Relaxed structures: amorphous Al89Ba11 oxynitride with 43% N

A learned potential made each cell by melting and quenching, and DFT then relaxed it at 0 K.

A cell of the glass, with its volume free (Al42Ba5N24O32), relaxed in r2SCAN+rVV10:
103
Lattice="10.7434 0 0 0 10.7434 0 0 0 10.7434" pbc="T T T"
O 10.659 9.48 0.124
Al 3.705 4.117 0.194
N 4.943 0.856 0.326
Al 6.715 1.037 0.269
O 2.058 7.748 0.388
Al 1.606 9.471 0.569
O 8.19 4.797 0.683
Al 8.02 3.104 0.764
O 7.189 8.019 0.755
O 9.646 2.409 0.986
O 2.883 5.498 0.967
Ba 9.518 6.733 1.476
Al 3.452 7.183 1.454
N 4.4 8.843 1.473
O 4.71 3.695 1.607
Al 4.967 1.953 1.828
O 0.46 4.692 1.84
N 6.909 1.92 1.904
O 5.026 6.387 2.095
Al 5.981 7.984 2.067
Ba 9.21 10.632 2.109
Al 10.268 3.302 2.363
O 1.81 9.727 2.39
Al 1.932 5.296 2.478
Al 3.628 9.944 2.754
N 3.744 1.085 2.957
Al 4.757 4.747 3.137
O 2.357 7.076 3.121
N 8.761 3.699 3.396
Al 7.24 2.675 3.527
O 10.26 8.39 3.504
N 0.415 2.231 3.553
O 2.995 4.492 3.584
N 6.643 8.519 3.673
Al 1.242 8.571 3.679
Al 2.082 1.628 3.766
N 5.534 3.212 4.197
O 10.498 5.961 4.272
N 3.873 9.064 4.416
Al 4.533 1.618 4.613
Al 9.103 4.966 4.618
Al 3.662 7.103 4.727
O 8.042 1.575 4.754
Al 9.709 2.307 4.786
N 5.228 5.939 4.778
Al 6.615 7.163 4.904
Al 5.687 9.542 4.856
Al 9.697 7.485 5.02
O 8.177 6.417 5.091
N 2.849 1.318 5.433
N 1.227 9.201 5.494
N 5.571 0.478 5.574
Al 5.505 4.297 5.731
Ba 1.383 4.464 5.701
Al 2.931 10.059 5.725
O 9.048 9.079 5.818
O 10.419 1.086 5.876
O 9.466 3.779 5.92
Al 7.006 1.461 6.202
N 2.69 6.701 6.209
Al 10.466 10.107 6.157
O 6.357 8.474 6.378
O 10.427 6.975 6.706
Al 1.322 7.756 6.76
N 6.648 3.261 6.949
O 4.111 4.166 6.911
Al 2.673 1.781 7.221
Al 7.934 9.336 7.215
N 3.81 9.599 7.31
Al 8.476 3.67 7.465
N 7.205 0.29 7.625
Al 0.046 1.486 7.607
O 1.32 2.836 7.604
Al 3.536 5.778 7.593
Al 5.251 0.119 7.67
O 1.597 0.435 7.724
Al 5.061 8.304 7.784
O 9.988 10.443 7.914
O 4.989 6.617 7.98
O 8.533 5.272 8.131
Al 5.139 3.211 8.168
Al 9.484 6.702 8.245
N 4.217 1.603 8.271
N 9.387 2.352 8.346
N 1.174 8.453 8.486
Al 2.39 9.823 8.502
N 8.56 8.291 8.706
O 2.35 5.694 8.88
Al 8.217 1.133 8.999
Al 10.232 9.204 9.165
N 5.628 9.223 9.275
O 4.788 4.188 9.57
Al 1.461 7 9.606
O 10.524 6.462 9.696
Ba 0.325 3.839 9.891
Ba 6.629 5.872 9.881
Al 3.502 1.357 10.037
O 7.23 2.419 9.992
Al 7.351 9.049 10.022
N 2.762 10.368 10.206
N 8.027 10.673 10.449
O 2.653 2.748 10.648
Al 4.532 9.819 10.655

A cell of the glass, with its volume free (Al42Ba5N24O32), relaxed in r2SCAN+rVV10:
103
Lattice="10.7585 0 0 0 10.7585 0 0 0 10.7585" pbc="T T T"
Al 2.663 1.604 0.023
N 1.538 7.92 0.022
N 9.561 3.766 0.113
Al 2.609 4.865 0.066
N 9.476 6.639 0.143
Al 8.582 8.257 0.089
Al 5.773 8.799 0.125
O 6.833 5.284 0.19
Al 0.664 9.636 0.432
O 4.013 5.827 0.525
Al 8.217 2.671 0.661
N 5.916 10.56 0.695
O 3.231 3.284 0.758
Al 3.667 7.508 0.868
O 8.992 1.048 1.145
N 1.266 5.228 1.339
Al 7.637 10.673 1.349
Al 6.021 6.016 1.579
N 5.373 7.766 1.618
O 8.473 9.146 1.64
O 3.055 0.839 1.684
Al 0.034 3.874 1.656
Al 1.218 7.024 1.652
Al 4.754 0.366 2.035
Al 9.28 6.214 1.967
O 7.65 3.322 2.202
N 0.395 9.881 2.185
Al 4.062 3.492 2.337
Al 10.27 0.776 2.417
N 0.536 2.247 2.397
O 5.165 2.081 2.454
N 7.594 6.225 2.636
N 2.727 7.899 2.565
O 10.45 7.358 2.681
O 9.721 4.704 2.935
O 5.057 4.872 2.909
O 7.334 0.507 2.988
Al 2.087 1.557 3.055
Al 6.769 2.151 3.088
Al 4.547 8.243 3.185
Al 9.666 9.009 3.183
Al 1.723 9.21 3.428
Al 7.919 4.565 3.538
N 4.995 10.045 3.567
O 2.941 3.066 3.702
O 9.839 0.076 4.071
Al 7.17 7.091 4.207
O 8.013 8.695 4.185
Al 6.841 10.08 4.175
N 2.215 0.145 4.328
Ba 1.028 5.646 4.539
O 7.228 2.798 4.589
N 5.281 7.324 4.593
Al 5.25 5.447 4.673
Al 4.028 0.057 4.958
N 0.745 8.618 5.03
N 7.075 5.404 5.075
Al 0.525 10.432 5.168
Al 3.403 3.092 5.476
O 6.933 0.244 5.684
N 4.531 1.686 5.717
O 4.086 4.7 5.784
Ba 9.788 2.418 5.875
Al 6.337 2.036 5.977
O 9.512 5 6.077
O 4.525 9.634 6.335
O 2.428 6.713 6.399
Al 5.112 7.873 6.353
O 1.966 3.162 6.559
O 0.242 0.394 6.678
Al 7.719 4.756 6.668
Al 1.277 7.976 6.806
O 6.777 8.492 6.962
Al 6.114 10.161 7.049
N 7.213 3.066 7.209
Al 3.511 5.837 7.438
Ba 2.614 0.714 7.654
Al 9.857 5.699 7.655
N 5.111 6.636 7.704
Ba 9.162 9.776 7.806
N 10.712 7.258 7.94
O 2.147 9.003 7.964
Al 1.65 3.778 8.207
O 10.684 4.188 8.288
N 8.058 5.721 8.315
N 6.545 0.407 8.401
Al 6.771 7.199 8.362
O 9.367 1.688 8.643
Al 7.608 1.924 8.592
N 2.777 4.947 8.905
Ba 5.356 4.14 9.28
Al 10.344 2.865 9.478
O 1.379 2.474 9.561
Al 2.541 9.018 9.625
O 4.07 1.397 9.747
Al 0.045 7.404 9.754
N 7.128 8.267 9.816
Al 5.75 0.915 9.971
Al 8.414 5.294 10.17
O 10.042 9.128 10.159
N 6.932 2.295 10.267
O 4.096 8.658 10.258
O 1.849 10.61 10.28

A cell of the glass, with its volume free (Al42Ba5N24O32), relaxed in r2SCAN+rVV10:
103
Lattice="10.7957 0 0 0 10.7957 0 0 0 10.7957" pbc="T T T"
O 7.759 7.456 0.074
O 6.567 10.023 0.106
O 7.179 4.511 0.223
O 0.193 0.536 0.369
Al 7.312 0.764 0.49
O 9.567 3.114 0.46
Al 2.049 0.595 0.684
Ba 3.408 7.944 0.839
O 9.913 8.719 1.194
O 6.156 1.832 1.293
Al 8.572 4.33 1.332
Al 10.079 1.622 1.443
Ba 4.672 3.823 1.436
Al 0.739 5.957 1.447
O 9.661 5.775 1.479
O 5.683 6.336 1.519
N 1.82 4.459 1.558
Al 8.763 7.379 1.576
N 8.52 0.81 1.87
N 1.759 9.853 2.045
O 2.876 1.394 2.116
Al 0.314 8.976 2.521
Al 7.394 2.043 2.618
Al 2.019 2.868 2.607
O 0.356 2.257 2.675
O 0.875 7.232 2.803
N 7.926 3.786 2.934
Ba 6.543 9.878 3.015
Al 6.092 6.652 3.211
N 7.92 7.447 3.234
Al 2.464 0.094 3.323
O 4.894 7.918 3.573
O 10.112 9.439 3.992
O 4.081 10.606 4.018
Ba 10.346 4.214 4.07
N 6.461 1.755 4.182
N 3.266 2.897 4.169
N 5.478 5.177 4.261
Al 6.744 3.786 4.365
Al 4.679 1.441 4.512
Al 1.476 7.12 4.519
O 2.293 5.616 4.613
Al 9.085 8.011 4.607
N 1.57 0.521 4.935
Al 3.664 4.585 4.908
Al 4.309 8.76 5.006
Al 10.505 0.144 5.077
O 10.498 6.92 5.158
N 9.569 1.679 5.438
N 2.458 8.404 5.506
O 5.693 9.597 5.642
Al 7.726 1.645 5.742
Al 2.467 2.033 5.726
Al 5.636 5.827 6.055
O 8.353 8.65 6.111
N 7.066 3.333 6.156
Al 1.801 10.004 6.213
O 4.312 1.736 6.267
O 4.649 7.265 6.502
O 9.834 4.468 6.621
N 7.342 6.05 6.581
O 0.026 9.872 6.622
N 1.431 3.059 6.745
N 4.353 4.606 6.725
Al 10.485 2.592 6.777
Al 10.556 6.158 6.772
Al 6.972 9.675 6.756
Al 5.382 3.047 6.954
Al 8.086 4.516 7.081
Al 2.849 7.336 7.077
N 7.396 0.562 7.165
N 1.452 6.187 7.507
Al 8.014 7.412 7.462
O 2.547 10.633 7.633
Al 1.766 4.381 7.944
N 9.775 7.196 8.124
Al 10.201 9.044 8.068
Al 5.116 7.623 8.335
N 6.725 8.548 8.262
O 9.901 1.977 8.365
Al 8.561 0.779 8.526
N 3.407 8.144 8.643
Al 4.549 4.727 8.654
N 5.47 3.145 8.794
O 8.354 4.078 8.779
Ba 4.795 0.597 8.895
Al 2.384 9.563 9.006
Al 0.489 6.373 9.215
O 2.966 4.458 9.321
O 0.692 9.163 9.326
N 9.034 9.932 9.313
N 0.445 4.474 9.379
N 5.418 6.149 9.36
Al 9.846 3.378 9.494
Al 7.015 3.326 9.636
O 7.663 1.659 9.817
Al 7.515 8.975 9.864
O 3.01 10.319 10.443
O 2.203 2.169 10.615
Al 1.786 3.83 10.555
Al 10.377 9.8 10.601
Al 6.487 6.178 10.767
O 1.069 6.857 10.79

A cell of the glass, with its volume free (Al42Ba5N24O32), relaxed in r2SCAN+rVV10:
103
Lattice="10.7333 0 0 0 10.7333 0 0 0 10.7333" pbc="T T T"
Ba 7.311 9.938 0.017
Al 8.693 6.859 0.098
Al 3.685 9.089 0.183
O 1.892 9.335 0.221
Al 9.874 1.518 0.611
N 3.742 7.176 0.794
N 10.128 7.747 0.802
O 7.014 7.226 0.901
Al 1.442 0.146 1.025
Al 5.453 6.24 0.965
O 5.426 4.391 1.071
O 10.115 3.231 1.284
O 2.582 3.564 1.433
Al 4.36 0.453 1.596
O 8.283 1.306 1.556
Ba 1.293 5.945 1.602
O 4.806 9.394 1.615
N 10.503 10.691 1.846
O 5.251 1.873 1.973
Al 4.244 3.309 1.985
Al 10.017 8.822 2.21
N 2.692 0.563 2.277
Ba 7.664 3.666 2.356
Al 4.052 7.882 2.566
N 8.088 9.326 2.644
Al 7.249 7.623 2.671
Al 8.94 0.235 2.764
O 5.41 6.603 2.824
Ba 0.807 2.479 3.225
N 8.29 6.193 3.157
O 2.979 6.658 3.537
O 4.128 3.875 3.663
N 10.715 8.094 3.783
O 0.38 5.335 4.025
N 3.712 9.002 4.04
Al 2.808 10.633 3.955
Al 4.403 5.566 4.145
Al 9.831 6.486 4.085
Al 1.962 8.144 4.485
Al 7.541 9.661 4.452
N 6.747 8.035 4.642
N 9.022 0.087 4.726
Al 7.404 6.308 4.749
N 1.355 10.019 4.924
Al 10.392 9.484 5.01
O 1.746 3.557 5.151
O 6.086 5.241 5.205
Al 5.115 8.709 5.186
N 3.201 1.157 5.297
O 9.529 3.012 5.333
Al 3.498 3.147 5.341
O 6.092 10.495 5.417
Al 1.376 5.349 5.488
O 3.536 5.21 5.732
O 8.911 6.073 5.702
O 5.31 2.684 5.808
Al 4.826 1.021 6.023
N 1.747 7.159 6.043
Al 9.377 1.419 6.065
Al 1.807 0.317 6.354
Al 9.351 4.463 6.426
Al 6.251 3.979 6.531
O 10.206 8.924 6.711
Al 1.087 3.047 6.759
Al 3.36 6.664 6.789
N 4.58 8.03 6.761
N 0.354 1.354 7.061
N 0.372 4.721 7.09
O 7.963 1.271 7.233
O 2.823 2.955 7.187
Al 6.799 10.687 7.171
Al 1.068 8.32 7.318
N 7.859 4.047 7.39
O 7.62 9.292 7.585
O 2.284 9.767 7.554
N 5.052 0.338 7.785
Ba 6.825 6.746 7.839
Al 4.027 9.41 7.841
O 5.276 4.34 7.953
Al 3.567 4.096 8.219
Al 9.233 8.939 8.25
N 2.939 5.815 8.438
Al 7.909 2.606 8.526
Al 1.039 5.7 8.572
N 0.644 7.459 8.855
Al 10.702 1.011 8.963
Al 4.749 1.467 9.328
O 8.441 7.754 9.345
O 4.21 8.499 9.336
N 10.073 10.079 9.404
O 6.36 2.428 9.517
N 9.368 2.28 9.582
N 3.783 3.044 9.737
Al 3.843 6.764 9.721
Al 5.433 4.014 9.913
O 0.902 4.403 9.933
O 5.403 5.873 9.902
Al 0.316 8.66 10.196
Al 9.928 3.886 10.367
O 4.339 0.214 10.521
N 1.048 1.468 10.495
Al 2.086 2.996 10.564
O 8.748 5.14 10.551

A cell of the glass, with its volume free (Al39Ba6N23O30), relaxed in r2SCAN+rVV10:
98
Lattice="10.6821 0 0 0 10.6821 0 0 0 10.6821" pbc="T T T"
Al 1.732 4.452 0.074
Al 9.066 8.518 0.352
Al 9.168 2.821 0.543
O 3.188 3.519 0.463
O 8.59 6.797 0.486
Al 1.958 9.736 0.548
O 4.597 1.039 0.697
N 0.244 8.879 0.684
N 0.402 3.128 0.917
N 1.192 5.96 0.93
Al 3.021 1.858 1.039
Ba 4.342 6.91 1.127
Al 7.941 5.373 1.344
O 6.278 4.879 1.748
N 8.171 1.95 1.923
N 8.604 9.434 1.876
Al 4.555 10.588 2.045
O 2.807 10.008 2.104
Al 0.12 5.615 2.41
Al 10.299 8.716 2.434
N 5.475 9.109 2.496
Al 0.936 2.928 2.784
N 8.956 5.018 2.845
Al 9.265 0.435 2.93
N 2.486 1.847 2.93
Al 7.247 9.21 3.099
O 5.195 1.219 3.172
O 10.431 7.164 3.206
Al 8.787 3.202 3.317
Al 6.922 1.449 3.401
Al 6.16 4.219 3.421
O 1.067 4.553 3.487
N 0.139 10.039 3.503
Al 1.857 0.092 3.566
N 10.201 2.098 3.686
Al 4.006 2.247 3.967
O 4.52 3.948 4.034
N 7.771 0.023 4.094
O 4.202 7.026 4.141
Al 4.536 8.768 4.1
Al 8.28 6.18 4.204
O 7.631 7.836 4.196
N 7.244 2.988 4.341
O 6.566 5.582 4.391
O 3.004 9.625 4.583
Ba 1.732 6.927 4.861
Al 4.942 5.767 5.183
Al 10.643 9.878 5.337
O 5.557 9.325 5.383
Al 10.31 1.678 5.471
N 1.226 0.617 5.562
O 3.952 1.456 5.608
Al 6.676 8.078 5.744
O 8.997 6.098 5.847
Al 2.865 0.007 6.018
Al 7.649 10.565 6.005
O 9.435 0.257 6.128
Al 7.446 2.808 6.268
O 10.603 8.407 6.294
Ba 2.168 3.341 6.352
O 3.816 5.168 6.415
N 9.458 2.983 6.47
O 5.844 6.724 6.476
Al 9.788 4.786 6.747
O 0.746 5.473 6.684
N 6.717 1.203 6.895
N 7.836 8.876 6.882
Al 9.162 7.531 7.051
Al 4.926 1.141 7.157
O 6.848 4.08 7.287
O 2.833 7.34 7.712
N 3.43 10.448 7.746
Al 6.544 5.697 7.758
Al 3.722 5.806 8.046
Al 1.254 6.358 8.116
O 4.125 2.224 8.344
Al 9.978 2.728 8.296
N 7.937 6.664 8.381
N 1.094 2.172 8.456
O 9.789 4.514 8.525
Ba 10.618 10.002 8.507
Al 7.138 8.353 8.55
Al 3.692 8.783 8.671
Al 2.701 1.231 8.802
O 2.296 5.163 9.03
O 5.183 5.665 8.958
N 10.595 7.131 9.035
O 5.467 8.684 8.99
Al 9.149 5.884 9.544
O 8.301 9.172 9.626
N 9.418 1.718 9.765
Ba 5.616 3.447 10.055
Al 0.578 1.855 10.234
N 2.689 8.417 10.197
Ba 7.058 0.39 10.451
N 2.016 0.765 10.538
Al 1.073 7.436 10.541
O 8.404 4.356 10.674

A cell of the glass, with its volume free (Al42Ba5N24O32), relaxed in r2SCAN+rVV10:
103
Lattice="10.9283 0 0 0 10.9283 0 0 0 10.9283" pbc="T T T"
O 7.351 10.028 0.229
Al 4.314 1.262 0.304
Al 0.853 4.749 0.279
O 8.235 2.689 0.74
N 3.901 7.168 0.665
Ba 9.594 0.304 0.773
N 0.124 8.971 0.783
Al 3.759 3.708 0.886
Al 6.539 2.463 1.002
Al 5.749 7.326 1.039
O 3.022 2.107 1.254
Ba 8.37 5.321 1.442
O 3.213 9.785 1.533
N 5.637 0.931 1.596
Al 1.437 9.88 1.755
Al 6.581 10.274 1.837
O 0.582 3.903 1.913
N 0.845 0.616 2.325
Al 3.344 6.343 2.322
N 5.786 8.729 2.289
Al 1.613 2.286 2.383
O 6.189 6.204 2.37
Al 10.483 8.245 2.404
N 4.065 4.613 2.532
O 10.227 6.503 2.474
O 6.544 3.178 2.72
Al 4.137 9.217 2.953
O 9.105 9.178 2.969
Al 0.232 5.18 3.189
Al 6.013 1.551 3.344
Al 5.767 4.677 3.254
N 1.009 8.935 3.477
N 1.841 5.87 3.558
N 6.953 0.03 3.685
N 3.834 7.557 3.662
Al 5.746 7.383 3.783
N 2.195 2.804 4.043
Al 0.639 10.8 3.969
Al 2.967 4.442 4.102
Al 8.526 10.247 4.165
Al 2.06 7.543 4.251
O 10.065 4.783 4.588
O 4.245 10.091 4.601
O 9.919 0.338 4.712
N 6.648 5.412 4.747
O 4.997 1.835 4.783
Al 3.181 1.597 4.943
O 6.113 8.346 5.233
Al 6.026 10.154 5.189
N 1.844 0.124 5.299
Al 8.459 5.513 5.288
O 3.895 4.901 5.544
O 7.996 9.756 5.791
Al 2.939 9.687 5.851
Al 9.344 1.518 5.984
O 8.653 7.088 6.034
O 2.051 8.006 6.035
N 7.712 2.226 6.077
Al 5.498 5.118 6.208
Al 10.664 4.233 6.267
Al 5.905 1.938 6.403
Al 7.202 7.913 6.604
Ba 10.455 9.121 6.617
Al 1.473 1.221 6.715
O 3.125 1.856 6.7
N 10.863 2.417 6.721
O 8.955 4.622 6.792
N 5.935 0.092 7.029
O 0.865 5.408 6.973
O 5.932 6.631 7.224
Al 7.67 3.514 7.396
N 5.729 3.614 7.378
Al 7.683 10.463 7.416
O 9.195 0.442 7.531
Al 1.649 6.921 7.498
O 3.405 9.83 7.523
Ba 2.923 3.848 8.042
N 1.012 0.305 8.226
N 7.755 8.814 8.239
Al 10.509 1.341 8.33
Al 4.896 10.26 8.427
O 3.086 6.676 8.515
O 0.433 7.73 8.544
Al 4.916 7.005 8.638
Ba 9.057 6.337 8.807
Al 2.434 10.491 8.954
N 7.74 3.929 9.184
Al 5.907 3.988 9.336
N 5.18 8.66 9.468
O 4.99 5.505 9.567
O 10.08 1.959 9.824
N 3.967 0.113 9.874
Al 7.005 8.774 9.946
O 2.255 9.05 9.967
Al 9.05 3.264 10.213
Al 3.058 6.079 10.334
Al 0.828 8.093 10.299
O 10.159 4.619 10.531
N 2.545 4.358 10.652
N 5.211 3 10.785
O 1.259 6.481 10.818
Al 3.812 9.05 10.819
O 7.162 7.231 10.872
